Relaxed structures: amorphous SiO2/HfO2 with an oxide layer of 50% Li and 50% Nd

Each slab has the added oxide between SiO2 below and HfO2 above. Learned potentials melted, quenched and relaxed it. DFT then relaxed only its middle, for up to 12 steps.

A slab (Hf24Li4Nd4O104Si24), relaxed in r2SCAN:
160
Lattice="10.5 0 0 0 10.5 0 0 0 28" pbc="T T F"
O 10.209 9.089 5.215
O 7.659 10.104 5.205
O 9.969 1.146 5.302
O 5.818 1.536 5.319
O 5.078 9.391 5.28
O 4.571 6.675 5.396
O 2.568 8.235 5.415
O 1.618 2.688 5.565
Si 9.177 10.267 5.735
Si 6.171 0 5.781
O 4.926 4.071 5.766
O 2.42 5.132 5.806
Si 4.148 8.184 5.869
Si 1.2 8.951 5.929
O 1.77 10.483 5.941
O 7.561 3.459 5.954
Si 0.911 1.338 6.071
Si 6.017 2.934 6.159
Si 4.015 5.354 6.184
Si 1.333 4.062 6.4
O 10.188 4.301 6.406
Si 8.727 3.839 7.044
O 0.701 8.116 7.233
O 6.209 0.022 7.411
O 9.097 10.41 7.375
O 4.386 8.223 7.492
O 0.667 1.459 7.671
O 5.759 2.565 7.73
O 4.184 5.686 7.793
O 1.819 3.884 7.921
O 8.077 5.046 7.905
O 8.884 2.545 8.017
Si 9.695 1.157 8.261
Si 5.887 1.155 8.52
Si 4.749 7.035 8.552
O 6.361 6.863 8.762
Si 0.97 7.788 8.768
O 1.748 6.385 8.891
O 4.349 0.425 9.089
Li 3.03 2.372 9.144
Si 7.337 5.652 9.248
O 2.087 9.031 9.217
Si 1.629 4.799 9.299
O 10.128 8.027 9.524
O 6.924 1.034 9.732
O 9.527 0.733 9.802
Si 3.585 9.441 9.794
O 4.296 7.915 9.863
O 2.975 4.162 9.996
O 6.536 4.497 10.078
O 0.341 4.663 10.191
O 8.312 6.413 10.285
Si 8.129 0.255 10.529
O 8.014 9.135 10.493
Si 8.998 7.836 10.652
O 3.543 9.89 11.336
Si 3.087 4.147 11.672
Si 6.005 4.441 11.653
O 4.612 3.576 11.831
O 8.09 0.724 12.049
O 9.713 7.671 12.068
O 1.944 3.146 12.172
O 2.785 5.646 12.172
O 5.862 5.882 12.267
Nd 0.413 5.501 12.374
O 6.989 3.422 12.503
Li 4.255 6.852 12.538
Si 3.891 9.971 12.939
Li 7.286 6.559 13.18
O 5.359 0.166 13.274
O 8.779 5.247 13.268
Si 8.822 1.014 13.464
O 9.268 2.603 13.454
O 10.22 0.236 13.571
Si 8.162 3.832 13.579
O 4.22 8.501 13.593
O 2.737 0.299 13.666
Nd 1.355 2.005 14.024
O 7.275 8.144 14.135
Nd 9.478 8.622 14.269
O 0.899 4.312 14.527
O 0.403 6.859 14.528
Nd 5.512 2.137 14.553
O 7.857 0.542 14.687
Hf 5.78 9.194 14.867
O 3.528 3.178 14.952
O 7.439 3.668 14.997
Si 0.458 5.546 15.427
O 4.704 0.386 15.837
O 9.728 5.196 16.419
O 4.743 8.22 16.411
O 1.657 1.93 16.549
O 9.775 9.417 16.454
O 1.648 5.731 16.602
O 7.007 9.305 16.64
O 9.445 2.124 16.692
Hf 2.857 3.781 16.679
O 6.856 2.013 16.801
O 7.146 5.578 16.927
O 2.117 9.072 16.92
Hf 8.356 0.356 16.964
Hf 8.104 3.789 17.003
Hf 3.074 0.418 17.057
O 4.139 5.314 17.164
Hf 3.153 7.24 17.251
Li 8.16 7.227 17.304
O 3.99 2.469 17.63
Hf 0.312 2.087 18.248
O 9.808 7.335 18.24
Hf 5.758 8.955 18.237
Hf 0.387 9.079 18.176
Hf 5.794 5.705 18.318
Hf 5.677 1.809 18.389
Hf 0.232 5.571 18.352
O 4.47 0.057 18.475
O 9.715 0.314 18.522
O 1.656 3.829 18.566
O 9.536 3.872 18.574
O 7.044 0.247 18.744
O 1.735 0.431 18.723
O 6.666 3.759 18.702
O 4.448 7.362 18.726
O 1.761 7.225 18.766
O 6.98 7.366 18.79
O 0.566 2.053 20.411
O 5.817 2.055 20.415
O 0.571 5.556 20.413
O 5.82 5.553 20.414
O 0.569 9.057 20.414
O 5.82 9.056 20.415
O 3.095 2.055 20.613
O 8.345 2.054 20.61
O 3.098 5.553 20.611
O 8.348 5.554 20.608
O 3.098 9.055 20.611
O 8.346 9.054 20.617
Hf 1.984 0.303 20.896
Hf 7.234 0.304 20.9
Hf 1.984 3.804 20.898
Hf 7.234 3.804 20.897
Hf 1.986 7.304 20.897
Hf 7.235 7.304 20.899
Hf 4.569 2.054 22.002
Hf 9.821 2.053 21.998
Hf 4.572 5.552 22.001
Hf 9.82 5.553 21.999
Hf 4.571 9.054 22
Hf 9.824 9.053 22.002
O 0.619 0.305 22.37
O 3.426 0.304 22.424
O 5.868 0.306 22.373
O 8.678 0.306 22.426
O 0.617 3.804 22.368
O 3.425 3.804 22.426
O 5.867 3.803 22.371
O 8.676 3.804 22.421
O 0.619 7.305 22.369
O 3.428 7.305 22.423
O 5.868 7.302 22.371
O 8.677 7.301 22.425

A slab (Hf24Li4Nd4O104Si24), relaxed in r2SCAN:
160
Lattice="10.5 0 0 0 10.5 0 0 0 28" pbc="T T F"
O 6.931 1.698 5.133
O 6.355 4.455 5.362
O 7.755 9.486 5.357
O 8.863 3.273 5.481
O 6.727 7.056 5.632
O 9.401 7.14 5.72
Si 7.271 3.165 5.776
Si 6.895 0.259 5.934
O 5.298 10.439 5.936
O 0.881 2.665 5.97
O 4.234 6.1 6.047
Si 8.002 7.991 6.018
Si 5.842 5.8 6.177
O 1.516 6.285 6.185
O 3.029 1.208 6.554
Si 10.006 3.238 6.619
O 3.01 3.944 6.577
Si 10.464 6.344 6.726
Si 2.876 5.554 6.77
Si 2.219 2.569 6.888
Si 4.367 0.51 7.14
O 10.113 4.796 7.065
O 7.133 3.147 7.389
O 7.339 0.576 7.493
O 8.03 8.326 7.603
O 6.109 5.636 7.764
O 9.803 2.257 7.937
O 5.075 1.674 8.042
O 10.271 7.116 8.149
O 4.183 9.731 8.102
Si 6.678 1.872 8.26
O 2.779 5.827 8.37
O 1.797 2.549 8.468
Si 8.895 7.682 8.808
O 5.771 8.009 8.956
Si 0.423 2.055 9.14
Si 6.25 6.5 9.104
O 7.832 6.539 9.42
Si 4.836 9.199 9.455
O 0.649 0.533 9.704
O 7.184 2.2 9.746
Si 3.257 5.482 9.873
O 5.006 5.852 10.121
O 9.205 8.582 10.108
O 5.689 10.388 10.161
O 3.192 3.987 10.296
O 0.207 2.956 10.414
O 3.837 8.661 10.557
O 2.416 6.524 10.82
O 1.359 8.903 11.144
Si 7.197 2.814 11.242
O 9.8 5.299 11.152
Si 0.91 10.484 11.23
Li 0.189 6.766 11.291
O 6.472 4.213 11.38
Si 2.692 8.015 11.488
Si 10.044 3.847 11.631
Si 6.121 0.016 11.71
Si 8.929 9.01 11.658
Si 5.508 5.453 11.83
O 8.668 2.883 11.884
O 7.484 9.666 11.904
O 9.903 10.305 11.894
O 6.468 1.597 12.112
O 1.759 0.912 12.224
O 6.164 6.813 12.262
Nd 2.704 3.297 12.391
Li 8.737 1.092 12.62
O 4.314 4.941 12.718
O 9.271 7.811 12.67
O 5.05 10.107 12.793
O 0.549 3.583 12.877
O 2.965 7.909 13.031
Nd 5.153 8.071 14.021
O 8.952 5.433 14.053
Si 8.933 7.053 14.135
O 9.004 1.009 14.346
O 3.452 2.497 14.486
Nd 5.4 1.145 14.642
Nd 0.968 1.264 14.61
Li 1.84 8.475 14.65
O 7.507 7.54 14.742
O 7.14 2.936 14.947
Li 7.372 4.921 14.886
O 10.306 7.211 15.063
Si 8.603 2.246 15.249
O 9.991 3.09 15.307
O 3.525 9.369 15.339
O 6.279 9.713 15.31
O 1.861 4.735 15.417
O 0.556 9.794 15.482
Hf 10.376 5.035 15.594
Hf 3.247 3.621 16.283
O 5.196 4.562 16.595
O 5.113 7.301 16.614
O 1.887 2.143 16.659
O 8.258 4.735 16.688
O 8.33 1.926 16.837
O 5.106 2.001 16.799
Hf 6.953 8.512 16.765
Hf 10.315 8.69 16.946
O 8.692 7.364 16.967
O 1.731 7.788 17.041
Hf 6.762 3.389 17.23
Hf 3.633 8.741 17.157
O 8.403 9.769 17.386
O 0.085 5.27 17.606
O 5.496 9.624 17.851
O 3.12 4.977 17.969
Hf 5.076 5.958 18.246
O 0.174 10.305 18.206
O 3.087 10.348 18.205
Hf 8.556 5.996 18.344
Hf 1.613 1.251 18.418
Hf 1.637 6.304 18.426
Hf 4.916 0.908 18.472
Hf 8.857 0.875 18.459
O 6.737 4.752 18.714
O 6.822 7.29 18.719
O 6.84 1.917 18.854
O 10.334 2.221 18.923
O 3.507 7.359 18.883
O 10.347 7.415 18.926
O 3.38 2.246 18.956
O 1.611 0.958 20.542
O 5.114 0.958 20.542
O 8.61 0.952 20.539
O 1.606 6.207 20.54
O 5.112 6.209 20.537
O 8.615 6.202 20.538
O 1.612 3.483 20.731
O 5.111 3.484 20.728
O 8.611 3.478 20.734
O 1.612 8.733 20.732
O 5.111 8.735 20.729
O 8.613 8.729 20.731
Hf 3.361 2.367 21.023
Hf 6.86 2.365 21.024
Hf 10.362 2.364 21.023
Hf 3.36 7.618 21.021
Hf 6.861 7.616 21.019
Hf 10.361 7.613 21.024
Hf 8.612 4.95 22.122
Hf 1.611 4.95 22.122
Hf 5.112 4.952 22.119
Hf 1.612 10.2 22.124
Hf 5.112 10.201 22.122
Hf 8.611 10.198 22.122
O 3.362 0.992 22.494
O 6.862 0.992 22.498
O 10.359 0.99 22.494
O 3.362 3.801 22.549
O 6.858 3.802 22.549
O 10.363 3.799 22.549
O 3.36 6.242 22.49
O 6.861 6.243 22.49
O 10.359 6.24 22.499
O 6.86 9.05 22.546
O 10.362 9.049 22.55
O 3.363 9.05 22.55

A slab (Hf24Li4Nd4O104Si24), relaxed in r2SCAN:
160
Lattice="10.5 0 0 0 10.5 0 0 0 29" pbc="T T F"
O 0.493 5.216 5.363
O 2.573 7.153 5.55
O 10.473 7.84 5.805
O 10.097 2.412 5.966
Si 1.056 6.641 5.988
O 5.292 7.533 6.07
O 3.752 9.564 6.103
O 7.954 8.522 6.216
Si 0.107 3.94 6.355
O 7.368 5.939 6.43
Si 3.743 7.962 6.403
O 5.491 1.182 6.569
Si 6.806 7.455 6.686
O 10.063 10.273 6.693
O 2.925 1.389 6.841
Si 9.496 8.738 6.758
Si 4.159 0.345 6.995
O 8.011 1.134 7.103
Si 9.605 1.288 7.074
O 1.523 3.655 7.059
O 6.892 3.44 7.223
O 9.396 4.462 7.292
Si 6.64 1.864 7.5
Si 7.82 4.749 7.456
O 1.114 6.364 7.58
Si 2.595 2.684 7.732
O 3.295 7.754 7.967
O 3.906 3.559 8.051
O 6.683 7.696 8.298
O 9.544 8.254 8.319
O 5.128 5.672 8.519
O 4.412 10.347 8.531
O 10.08 1.79 8.568
Si 2.109 6.927 8.712
Li 0.038 4.976 9.007
O 7.615 5.301 8.974
O 6.284 1.548 9.065
O 2.072 2.208 9.168
Si 4.027 4.717 9.172
Si 6.416 6.373 9.182
O 2.682 5.603 9.443
O 1.344 7.994 9.659
Si 5.22 0.533 9.787
Si 0.553 2.215 9.797
Si 10.146 7.826 9.766
O 9.881 6.314 10.018
O 0.016 3.601 10.289
O 4.514 4.062 10.547
O 6.079 9.97 10.582
O 4.169 1.422 10.663
Li 1.044 9.694 10.748
O 6.491 6.692 10.804
O 9.781 8.976 10.811
O 0.495 1.032 10.962
Li 9.423 4.89 10.992
Si 3.964 2.826 11.492
O 2.375 3.233 11.715
Nd 7.739 9.337 11.862
O 0.22 5.128 12.393
Si 6.897 6.34 12.415
Si 0.034 1.036 12.557
O 8.523 6.763 12.57
Si 1.212 3.83 12.687
O 4.787 2.715 12.832
O 6.792 4.825 12.841
O 8.959 0.734 12.894
O 0.251 2.569 13.083
O 6.186 7.673 13.171
Si 9.934 6.26 13.337
O 0.891 10.386 13.339
O 6.334 10.282 13.445
O 0.336 7.582 13.498
O 3.83 9.133 13.528
Nd 6.823 2.562 13.616
Si 5.411 9.031 13.914
O 1.995 4.291 14.011
Hf 1.985 8.572 14.132
O 2.801 6.814 14.6
O 9.597 5.435 14.68
Si 2.579 5.315 15.097
Nd 9.802 10.482 15.45
O 5.504 2.236 15.459
O 5.495 9.042 15.545
O 3.99 4.643 15.592
O 8.029 3.229 15.78
Li 4.643 0.45 15.936
O 1.436 9.236 15.891
Hf 9.803 4.114 16.139
O 0.219 2.316 16.165
Si 4.392 3.192 16.171
O 8.598 8.655 16.247
O 7.745 0.604 16.259
O 1.473 5.311 16.298
O 3.11 2.252 16.438
Hf 6.925 9.245 16.997
Hf 7.015 2.144 17.199
O 5.319 3.507 17.521
O 0.137 0.263 17.693
O 5.632 0.504 17.68
Hf 1.61 1.898 17.75
O 0.257 7.353 17.81
O 9 4.875 17.868
O 6.314 7.54 18.038
Hf 1.395 9.03 17.954
O 0.9 3.804 18.169
O 2.716 0.063 18.267
Hf 1.538 5.844 18.252
O 2.853 7.68 18.329
O 8.433 2.166 18.712
O 3.344 5.37 18.942
O 8.076 9.519 18.851
Nd 8.83 7.263 18.971
O 3.152 2.365 19.155
Hf 4.712 7.232 19.187
Hf 4.409 0.532 19.289
Hf 9.454 0.319 19.355
Hf 9.769 3.713 19.353
Hf 4.521 3.82 19.396
O 0.308 1.972 19.797
O 0.195 5.577 19.839
O 5.092 9.142 19.817
O 0.264 9.225 19.766
O 5.648 2.108 19.862
O 5.704 5.55 19.873
O 4.316 0.346 21.464
O 9.566 0.343 21.46
O 4.316 3.85 21.466
O 9.568 3.845 21.456
O 4.315 7.346 21.467
O 9.565 7.344 21.457
O 1.596 0.343 21.663
O 6.846 0.342 21.65
O 1.597 3.841 21.66
O 6.846 3.843 21.651
O 1.596 7.344 21.662
O 6.842 7.34 21.658
Hf 0.483 2.092 21.945
Hf 5.731 2.092 21.941
Hf 0.483 5.593 21.942
Hf 5.729 5.59 21.949
Hf 0.482 9.092 21.945
Hf 5.731 9.092 21.944
Hf 8.317 0.34 23.042
Hf 8.319 3.84 23.041
Hf 8.32 7.339 23.043
Hf 3.07 0.342 23.052
Hf 3.068 3.842 23.052
Hf 3.068 7.343 23.053
O 4.366 2.096 23.418
O 9.614 2.095 23.416
O 4.365 5.593 23.428
O 9.615 5.59 23.413
O 4.367 9.095 23.422
O 9.615 9.089 23.416
O 1.923 2.093 23.477
O 7.173 2.09 23.465
O 1.923 5.593 23.473
O 7.173 5.588 23.471
O 1.924 9.093 23.476
O 7.174 9.093 23.466

A slab (Hf24Li4Nd4O104Si24), relaxed in r2SCAN:
160
Lattice="10.5 0 0 0 10.5 0 0 0 28" pbc="T T F"
O 1.396 0.926 5.045
O 4.021 1.155 5.087
O 2.792 8.955 5.092
O 6.609 2.054 5.241
O 0.823 3.657 5.351
Si 2.76 0.124 5.505
O 9.337 1.757 5.492
O 4.261 6.503 5.542
O 4.731 3.863 5.615
Si 0.438 2.083 5.735
Si 5.057 2.26 5.773
O 1.676 6.366 5.94
Si 2.963 7.455 5.923
Si 7.914 2.068 6.246
O 9.622 5.495 6.152
Si 0.707 5.04 6.289
Si 5.08 5.308 6.34
O 6.716 5.609 6.353
O 8.079 3.522 6.95
Si 8.201 5.135 6.922
O 2.84 0.066 7.125
O 0.707 1.94 7.317
O 7.493 1.018 7.436
O 5.08 1.998 7.386
O 3.342 8.028 7.4
O 5.368 9.921 7.699
O 1.086 4.467 7.801
O 4.499 5.243 7.87
Si 3.788 9.513 7.893
Si 6.01 0.874 8.115
O 8.447 5.785 8.379
Si 0.792 3.009 8.52
O 2.21 6.158 8.949
Li 5.201 3.479 9.034
O 0.77 8.521 9.04
Si 3.768 5.825 9.273
O 8.721 8.329 9.321
O 9.848 0.271 9.448
O 2.12 2.672 9.352
O 10.057 2.867 9.543
O 3.623 9.452 9.49
O 6.131 1.49 9.646
Si 8.772 6.733 9.627
Si 1.22 7.124 9.76
Si 9.999 9.218 9.814
O 4.376 7.087 9.98
O 10.304 6.383 10.125
O 3.848 4.362 10.164
Si 9.883 1.528 10.481
O 6.828 3.865 10.557
O 7.593 6.415 10.65
Si 2.578 3.395 10.721
Si 3.428 8.569 10.895
Si 6.883 2.241 10.964
O 8.41 1.699 11.13
O 2.08 7.542 11.065
O 10.175 9.128 11.414
O 0.622 1.356 11.519
Si 7.074 5.194 11.542
O 2.647 9.94 11.602
O 3.115 2.111 11.65
O 1.673 4.255 11.673
Si 2.104 0.829 12.134
O 4.481 8.262 12.131
O 5.654 5.663 12.192
O 6.129 2.148 12.35
Li 1.636 6.027 12.347
O 8.232 4.863 12.629
O 9.058 7.348 12.871
Si 4.785 6.915 12.977
Si 10.078 8.595 12.954
Li 0.321 3.579 13.152
Nd 4.24 3.698 13.265
O 3.433 6.085 13.363
Si 9.098 5.896 13.627
O 0.993 8.146 13.661
O 1.967 0.785 13.753
O 0.129 5.419 13.778
O 9.69 9.784 13.974
O 9.527 2.479 14.312
O 5.65 7.258 14.294
Nd 7.088 2.023 14.598
O 6.017 4.217 14.638
O 4.624 1.915 14.711
O 2.581 3.786 14.883
O 8.259 6.082 14.984
Hf 1.143 9.801 14.968
Nd 1.969 6.132 15.267
Hf 6.352 5.843 15.531
Li 8.635 9.442 15.563
O 2.55 8.662 15.728
Hf 3.151 2.177 15.916
Hf 9.988 2.72 16.134
O 7.583 0.388 16.174
O 1.146 1.3 16.36
O 8.022 3.258 16.367
O 4.197 6.006 16.506
O 0.402 4.438 16.635
O 10.398 9.351 16.552
O 3.85 0.492 17.108
O 4.048 3.181 17.433
O 7.125 5.509 17.42
O 7.347 8.55 17.545
O 1.435 6.894 17.602
Nd 3.916 8.673 17.569
O 9.456 1.744 17.99
Hf 7.519 0.048 18.087
Hf 7.511 3.543 18.22
Hf 0.181 8.382 18.198
O 6.437 1.834 18.335
Hf 4.123 5.159 18.309
Hf 0.388 5.318 18.411
Hf 0.747 0.869 18.474
O 9.431 6.879 18.597
Hf 4.383 1.459 18.693
O 5.235 7 18.701
Hf 7.245 7.008 18.707
O 1.843 9.515 18.832
O 2.297 1.837 18.942
O 5.568 10.012 18.937
O 9.21 4.267 19.016
O 2.238 4.693 18.976
O 9.339 9.773 19.001
O 5.734 4.243 19.065
O 0.448 0.499 20.606
O 3.958 0.499 20.608
O 7.448 0.5 20.609
O 3.956 5.748 20.607
O 7.45 5.75 20.607
O 0.452 5.75 20.605
O 0.452 3.219 20.795
O 3.954 3.218 20.797
O 7.456 3.22 20.799
O 0.448 8.47 20.809
O 3.952 8.47 20.806
O 7.446 8.469 20.808
Hf 2.204 4.333 21.084
Hf 5.705 4.336 21.084
Hf 9.204 4.334 21.085
Hf 2.2 9.581 21.09
Hf 5.7 9.586 21.095
Hf 9.197 9.582 21.092
Hf 0.45 1.747 22.189
Hf 3.952 1.747 22.19
Hf 7.452 1.748 22.192
Hf 0.449 6.993 22.195
Hf 3.95 6.994 22.195
Hf 7.447 6.994 22.196
O 2.2 0.447 22.562
O 9.197 0.448 22.565
O 5.701 0.451 22.571
O 2.201 2.889 22.608
O 5.703 2.894 22.61
O 9.205 2.892 22.614
O 2.2 5.694 22.561
O 5.701 5.696 22.566
O 9.201 5.696 22.564
O 2.2 8.137 22.618
O 5.697 8.141 22.624
O 9.196 8.138 22.619

A slab (Hf24Li4Nd4O104Si24), relaxed in r2SCAN:
160
Lattice="10.5 0 0 0 10.5 0 0 0 28" pbc="T T F"
O 1.267 0.123 5.004
O 0.49 7.967 5.109
O 6.557 0.323 5.199
O 2.345 2.781 5.176
O 9.202 10.196 5.245
O 3.813 0.568 5.316
O 9.549 5.747 5.497
Si 2.338 1.19 5.634
O 5.148 8.707 5.605
Si 0.176 9.542 5.576
O 1.743 5.409 5.662
O 7.135 4.186 5.822
O 4.388 4.452 5.889
Si 0.481 6.482 5.895
O 7.004 6.656 5.918
Si 5.132 10.328 5.862
Si 2.765 4.144 6.032
Si 7.849 10.387 6.13
Si 8.097 5.47 6.198
Si 6.256 7.944 6.537
Si 5.749 4.013 6.713
O 7.51 8.94 6.801
O 1.971 1.234 7.217
O 0.181 9.492 7.191
O 5.652 2.505 7.267
O 7.8 0.941 7.391
O 5.297 0.058 7.487
O 0.517 6.892 7.469
O 2.685 3.723 7.602
O 8.501 5.274 7.773
O 5.387 7.601 7.867
Si 6.307 1.23 8.039
O 5.978 4.854 8.103
Si 2.272 2.344 8.347
Si 0.326 8.301 8.259
Li 4.476 8.846 8.679
Si 7.419 5.006 8.932
Li 4.934 6.385 9.052
O 9.333 8.215 9.062
O 3.526 1.883 9.25
O 0.966 2.689 9.199
O 1.351 8.678 9.461
O 6.066 1.377 9.632
O 7.356 6.387 9.741
O 7.811 3.773 9.911
Si 8.557 7.393 10.241
O 4.064 7.482 10.168
Si 4.555 1.163 10.262
O 4.378 10.055 10.258
O 1.404 0.569 10.537
Si 0.778 2.056 10.675
O 9.764 6.492 10.839
O 9.693 2.092 10.941
Si 1.303 9.497 10.879
Si 4.05 8.682 11.136
Si 8.474 3.146 11.281
O 7.654 8.142 11.415
O 4.245 1.765 11.734
O 1.763 2.872 11.678
O 10.431 9.41 11.74
O 2.588 9.058 11.807
O 3.944 4.335 12.128
O 9.289 4.278 12.159
Si 9.92 5.79 12.29
O 5.183 8.618 12.342
O 7.531 2.526 12.397
Si 3.232 2.894 12.357
O 5.987 6.14 12.511
Si 6.573 7.683 12.551
O 0.876 5.679 12.874
Si 4.621 5.444 13.124
Si 10.282 10.067 13.233
O 8.919 6.589 13.271
O 0.527 0.99 13.488
O 3.549 6.556 13.559
O 8.779 10.36 13.715
O 3.032 2.604 13.969
O 6.917 8.03 14.129
O 0.658 9.012 14.134
Nd 8.741 2.859 14.305
O 5.703 0.046 14.382
O 4.972 4.522 14.47
Nd 4.181 8.712 14.599
Nd 1.801 5.26 14.805
Hf 1.521 1.625 15.139
O 0.438 3.298 15.055
O 7.766 4.775 15.163
Hf 8.606 6.713 15.192
Hf 7.417 9.978 15.183
Nd 4.953 1.874 15.445
O 3.222 0.321 15.499
O 0.06 6.645 15.685
O 4.563 6.887 15.935
O 8.915 8.669 15.944
O 7.563 1.449 16.009
Hf 0.425 8.705 15.996
Hf 5.865 5.237 16.144
O 0.765 0.151 16.538
O 2.429 8.485 16.512
O 6.323 9.296 16.727
O 7.267 6.562 16.769
O 2.192 2.256 17.036
O 5.964 3.381 16.977
O 2.162 5.686 17.159
Hf 2.864 10.412 17.514
Hf 3.578 7.039 17.683
O 4.638 0.837 17.874
Hf 7.542 2.371 17.95
O 9.504 2.557 17.964
O 5.163 5.793 18.105
O 9.448 6.147 18.335
O 4.077 8.9 18.415
Hf 0.88 2.316 18.552
Hf 7.528 6.12 18.648
Hf 5.945 9.618 18.575
Hf 0.835 5.873 18.689
O 7.115 0.779 19.08
O 1.945 7.413 19.145
O 1.915 0.692 19.169
O 1.591 4.067 19.215
O 7.223 4.126 19.168
O 7.046 7.923 19.236
Li 4.43 1.879 19.448
Li 5.215 4.615 19.406
O 0.543 2.414 20.848
O 5.786 5.913 20.839
O 5.789 9.409 20.847
O 5.789 2.419 20.854
O 0.534 5.918 20.852
O 0.536 9.408 20.854
O 3.067 2.412 21.047
O 8.316 2.416 21.042
O 3.06 5.913 21.041
O 3.064 9.411 21.042
O 8.314 5.916 21.051
O 8.315 9.417 21.055
Hf 1.952 0.662 21.333
Hf 7.203 0.666 21.338
Hf 1.95 4.162 21.331
Hf 7.199 4.166 21.332
Hf 1.946 7.663 21.336
Hf 7.202 7.665 21.332
Hf 4.535 2.413 22.436
Hf 9.786 2.415 22.431
Hf 4.537 5.912 22.424
Hf 9.785 5.915 22.439
Hf 4.535 9.41 22.429
Hf 9.787 9.414 22.441
O 0.58 0.665 22.804
O 5.828 0.662 22.805
O 0.579 4.166 22.804
O 5.829 4.17 22.804
O 0.579 7.665 22.814
O 5.828 7.659 22.8
O 3.389 0.661 22.86
O 8.64 0.671 22.866
O 3.388 4.164 22.858
O 8.638 4.163 22.861
O 3.388 7.663 22.856
O 8.637 7.666 22.866

A slab (Hf24Li4Nd4O104Si24), relaxed in r2SCAN:
160
Lattice="10.5 0 0 0 10.5 0 0 0 29" pbc="T T F"
O 7.506 3.908 5.388
O 5.923 6.235 5.578
O 10.264 2.8 5.665
Si 6.281 4.722 6.149
Si 8.931 3.667 6.174
O 4.933 3.802 6.221
O 3.517 6.931 6.207
O 5.306 8.948 6.22
O 1.143 0.468 6.296
O 2.437 2.69 6.302
Si 5.055 7.336 6.443
O 4.754 1.205 6.513
O 9.44 5.187 6.484
Si 0.943 2.064 6.581
O 1.452 8.335 6.702
Si 3.985 2.627 6.85
O 1.377 5.684 7.027
Si 2.263 7.018 7.21
Si 4.836 10.209 7.178
Si 1.723 9.815 7.28
O 8.547 2.899 7.557
O 6.855 5.044 7.638
O 3.308 9.922 7.606
Si 10.419 5.594 7.705
O 5.298 7.05 8.031
O 0.447 2.175 8.15
O 3.798 2.827 8.455
O 10.167 6.987 8.482
O 5.816 10.239 8.484
Si 6.586 6.3 8.623
Si 9.658 3 8.735
O 7.691 7.498 8.688
O 1.031 9.946 8.702
O 2.628 7.058 8.79
O 10.247 4.505 8.888
Si 9.052 7.362 9.561
Li 5.542 0.489 10.003
O 9.049 2.257 10.024
Si 3.57 2.791 10.102
Si 0.527 9.535 10.133
O 6.213 5.988 10.16
O 9.649 8.714 10.214
Si 2.722 7.499 10.317
O 2.047 2.83 10.668
O 8.992 6.249 10.722
O 4.125 1.42 10.79
O 4.265 7.862 10.756
O 1.884 8.903 10.795
O 4.269 4.081 10.931
O 0.135 0.358 11.038
O 7.896 0.116 11.218
Si 9.158 1.141 11.171
Si 5.617 7.059 11.21
O 2.119 6.44 11.331
Li 1.672 4.577 11.413
O 6.738 8.175 11.596
Nd 2.304 1.015 12.178
O 10.35 4.389 12.213
Si 9.154 5.541 12.164
Si 7.416 9.475 12.304
Si 4.502 4.588 12.471
O 7.848 4.716 12.54
O 5.118 6.153 12.464
O 9.223 1.907 12.568
Si 10.125 3.108 13.239
O 9.655 6.646 13.235
O 8.69 9.072 13.184
O 3.636 9.866 13.245
O 5.475 3.627 13.321
O 3.129 4.882 13.313
Nd 2.804 7.506 13.341
O 6.309 10.167 13.256
O 1.079 2.508 13.573
O 0.802 8.722 13.701
Si 9.797 8.115 13.898
Si 4.984 9.768 14.111
Hf 7.216 3.922 14.272
O 9.235 3.426 14.554
O 5.009 8.195 14.561
O 7.143 5.692 14.952
Li 0.412 1.637 15.182
O 1.649 0.22 15.356
O 4.977 0.296 15.39
Nd 2.426 4.551 15.48
O 2.096 7.116 15.481
O 9.681 8.135 15.504
Hf 5.788 6.772 15.797
O 6.569 2.538 15.979
O 3.805 2.781 15.972
Hf 1.11 8.877 15.993
O 1.258 2.709 16.398
O 4.532 5.343 16.361
Si 5.934 1.101 16.47
Hf 2.77 1.168 16.725
O 6.985 0.156 17.243
O 6.612 7.716 17.185
Li 8.571 8.425 17.193
O 2.828 9.502 17.299
O 10.413 9.64 17.491
Hf 4.983 3.676 17.562
O 6.775 4.758 17.588
O 4.835 1.432 17.709
O 10.091 4.68 17.817
O 2.857 4.196 17.925
Hf 0.986 3.173 18.31
Hf 8.264 3.59 18.276
O 1.786 1.339 18.519
O 9.724 2.096 18.597
O 8.835 7.312 18.879
O 6.846 2.397 18.98
O 1.572 7.04 18.974
O 4.24 7.23 19.037
Hf 10.301 0.165 19.119
Hf 3.116 8.9 19.128
Hf 6.559 0.456 19.238
Nd 6.642 6.543 19.169
Hf 10.235 6.118 19.318
Hf 3.069 5.639 19.351
O 4.848 4.577 19.561
O 4.886 9.82 19.742
O 8.358 10.136 19.717
O 8.442 4.735 19.828
O 1.296 4.531 19.872
O 1.362 9.616 19.887
O 3.127 5.848 21.449
O 6.625 5.852 21.449
O 3.129 0.6 21.465
O 6.629 0.604 21.465
O 10.13 0.599 21.466
O 10.131 5.848 21.452
O 3.128 3.318 21.65
O 10.133 3.318 21.648
O 6.63 3.323 21.652
O 3.128 8.573 21.657
O 6.63 8.576 21.66
O 10.128 8.572 21.656
Hf 1.381 4.435 21.931
Hf 4.878 4.434 21.931
Hf 8.382 4.434 21.929
Hf 1.379 9.687 21.948
Hf 4.879 9.687 21.947
Hf 8.38 9.688 21.95
Hf 3.129 1.85 23.048
Hf 6.63 1.852 23.047
Hf 10.131 1.852 23.047
Hf 3.128 7.094 23.038
Hf 6.628 7.095 23.038
Hf 10.128 7.096 23.04
O 1.382 0.553 23.424
O 4.88 0.552 23.423
O 8.38 0.555 23.424
O 1.382 5.798 23.408
O 4.877 5.797 23.406
O 8.377 5.8 23.402
O 1.379 2.997 23.466
O 4.878 2.995 23.464
O 8.382 2.997 23.462
O 1.377 8.24 23.47
O 4.877 8.238 23.468
O 8.379 8.24 23.471
